Relaxed point defects in Ru4Tl4O13 (R-3m)

Each is one defect in a periodic cell, named by the atoms that it adds and removes. Nearby atoms may have rearranged, and its site needn't be the most stable one. Unless it was free, the lattice is the bulk crystal's, which may come from another functional.

One O vacancy (O103Ru32Tl32, net moment 2.1 μB), relaxed in r2SCAN:
167
Lattice="-3.6387 -2.1027 -11.7545 -7.2774 -12.5804 -0.0063 -14.5548 8.375 -23.5026" pbc="T T T"
Ru -20.015 -1.066 -32.296
Ru -16.383 5.224 -32.304
O -24.058 -5.49 -31.859
O -18.193 4.629 -31.91
O -21.832 -1.687 -31.838
O -20.409 0.797 -31.815
O -19.663 -1.257 -30.366
O -15.96 4.993 -30.423
O -21.79 -4.18 -30.088
O -18.194 2.028 -30.103
Tl -20.02 -5.261 -29.382
Tl -21.814 -2.107 -29.399
Tl -19.991 1.009 -29.38
Tl -16.394 1.01 -29.385
O -21.822 -6.735 -28.378
O -19.635 -2.972 -28.367
O -18.193 -0.418 -28.382
O -15.953 3.332 -28.34
O -20.404 -5.04 -26.953
O -16.763 1.256 -26.945
Ru -21.831 -6.309 -26.465
Ru -20.015 -3.157 -26.47
Ru -18.193 -0.016 -26.465
Ru -16.372 3.13 -26.455
Tl -18.196 -6.301 -26.318
Tl -14.555 -0.017 -26.325
O -20.456 -7.616 -26.117
O -18.193 -3.74 -26.063
O -19.566 -1.319 -26.121
O -16.817 -1.317 -26.119
O -14.547 2.544 -26.06
O -15.929 4.97 -26.111
O -20.462 -3.419 -24.635
O -15.923 -3.42 -24.627
O -18.193 0.522 -24.624
O -16.795 2.873 -24.598
O -12.294 2.873 -24.619
O -14.547 6.785 -24.604
Tl -16.386 -7.345 -23.514
Tl -18.193 -4.194 -23.487
Ru -14.554 -4.206 -23.5
Tl -20.001 -1.072 -23.493
Tl -16.378 -1.061 -23.504
Tl -12.746 -1.051 -23.512
Tl -14.555 2.086 -23.498
Tl -12.741 5.228 -23.502
O -18.2 -8.914 -22.395
O -20.417 -4.976 -22.431
O -15.941 -4.979 -22.394
O -14.556 -2.628 -22.386
O -16.802 1.303 -22.397
O -12.303 1.306 -22.398
O -16.827 -7.085 -20.888
O -18.189 -4.685 -20.926
O -15.922 -0.793 -20.882
O -13.188 -0.791 -20.886
O -14.554 1.619 -20.918
O -12.298 5.486 -20.901
Tl -18.191 -2.105 -20.678
Tl -14.556 4.175 -20.686
Ru -16.38 -5.251 -20.543
Ru -12.729 -5.251 -20.54
Ru -14.555 -2.104 -20.538
Ru -12.734 1.038 -20.544
Ru -9.098 1.034 -20.545
Ru -10.918 4.188 -20.543
O -16.774 -9.677 -20.074
O -14.555 -5.87 -20.082
O -15.982 -3.381 -20.06
O -13.129 -3.381 -20.065
O -10.917 0.415 -20.085
O -12.338 2.902 -20.063
O -16.704 -5.451 -18.609
O -12.406 -5.449 -18.608
O -14.553 -1.698 -18.628
O -13.083 0.846 -18.613
O -8.747 0.861 -18.612
O -10.898 4.581 -18.623
O -14.553 -8.403 -18.378
O -10.961 -2.08 -18.344
Tl -16.369 -9.443 -17.642
Tl -12.742 -9.446 -17.638
Tl -14.556 -6.297 -17.645
Ru -10.919 -6.31 -17.625
Tl -12.727 -3.158 -17.628
Ru -14.554 -0.019 -17.626
Tl -10.934 -0.006 -17.648
Ru -7.278 -0.006 -17.627
Ru -10.914 6.271 -17.622
O -14.552 -4.174 -16.925
O -10.928 2.085 -16.931
O -14.556 -10.874 -16.644
O -16.71 -7.169 -16.64
O -12.4 -7.168 -16.638
O -10.929 -4.632 -16.618
O -13.109 -0.868 -16.609
O -8.698 -0.838 -16.586
O -13.128 -9.222 -15.197
O -14.555 -6.718 -15.186
O -12.344 -2.937 -15.189
O -10.915 -0.425 -15.181
O -8.706 3.358 -15.192
O -9.512 -2.921 -15.142
Ru -14.555 -10.497 -14.719
Ru -16.372 -7.349 -14.719
Ru -12.738 -7.349 -14.718
Ru -10.919 -4.208 -14.707
Tl -7.276 -4.199 -14.662
Ru -12.733 -1.055 -14.713
Ru -9.099 -1.055 -14.71
Tl -10.917 -10.498 -14.566
O -13.181 -11.791 -14.357
O -12.294 -5.513 -14.361
O -9.542 -5.508 -14.363
O -10.924 -7.932 -14.312
O -7.278 -1.644 -14.308
O -8.655 0.791 -14.347
O -13.175 -7.608 -12.867
O -9.533 -1.3 -12.852
O -5.024 -1.299 -12.861
O -7.278 2.616 -12.865
O -8.678 -7.606 -12.846
O -10.923 -3.693 -12.848
Tl -9.064 -5.228 -11.756
Ru -3.64 -2.102 -11.752
Tl -10.916 -8.403 -11.749
Ru -7.278 -8.395 -11.749
Tl -5.468 -5.238 -11.746
Tl -7.277 -2.097 -11.727
Tl -5.464 1.039 -11.744
Ru -7.277 4.185 -11.75
O -10.916 -13.079 -10.671
O -5.051 -2.869 -10.673
O -13.173 -9.175 -10.648
O -8.663 -9.178 -10.647
O -7.271 -6.822 -10.63
O -9.534 -2.875 -10.635
O -9.539 -11.271 -9.163
O -10.916 -8.866 -9.173
O -7.281 -2.585 -9.171
O -5.015 1.311 -9.158
O -8.644 -4.983 -9.129
O -5.894 -4.992 -9.149
Tl -10.913 -6.286 -8.975
Tl -7.281 0.001 -8.937
Ru -9.096 -9.445 -8.795
Ru -7.274 -6.292 -8.787
Ru -5.448 -3.151 -8.797
Ru -3.639 -0.011 -8.788
O -5.049 -1.286 -8.352
O -8.696 -7.576 -8.316
O -9.448 -9.616 -6.863
O -7.293 -5.898 -6.871
O -5.871 -3.381 -6.918
O -3.638 0.486 -6.937
Tl -3.639 -4.129 -5.865
Tl -5.413 -1.095 -5.852
Tl -1.864 -1.097 -5.853
O -7.266 -8.393 -5.179
O -9.502 -11.319 -4.841
O -5.877 -5.044 -4.836
O -7.279 -10.906 -3.437
O -5.068 -7.119 -3.441
O -3.639 -4.646 -3.376
O -1.406 -0.819 -3.394
Ru -9.096 -11.532 -2.964
Ru -5.461 -5.246 -2.951
